Relaxed crystal structures

AgAlSnTe4 (I-4), relaxed in r2SCAN+rVV10:
{"group": "I-4", "cell": {"a": 6.275, "c": 11.784}, "sites": [["Ag", "2a", 0, 0, 0], ["Al", "2c", 0, 0.5, 0.25], ["Sn", "2b", 0, 0, 0.5], ["Te", "8g", 0.2389, 0.2601, 0.6424]]}

AgAlSnTe4 (I-4), relaxed in r2SCAN:
{"group": "I-4", "cell": {"a": 6.344, "c": 11.833}, "sites": [["Ag", "2a", 0, 0, 0], ["Al", "2c", 0, 0.5, 0.25], ["Sn", "2b", 0, 0, 0.5], ["Te", "8g", 0.2419, 0.2554, 0.6412]]}

AgIn3Sb2Te2 (C2), relaxed in r2SCAN+rVV10:
{"group": "C2", "cell": {"a": 14.521, "b": 6.486, "c": 6.493, "beta": 116.43}, "sites": [["Ag", "2a", 0, 0, 0], ["In", "2b", 0, 0.5037, 0.5], ["In", "4c", 0.2489, 0.4646, 0.2707], ["Te", "4c", 0.1256, 0.2278, 0.8648], ["Sb", "4c", 0.1174, 0.7391, 0.3449]]}
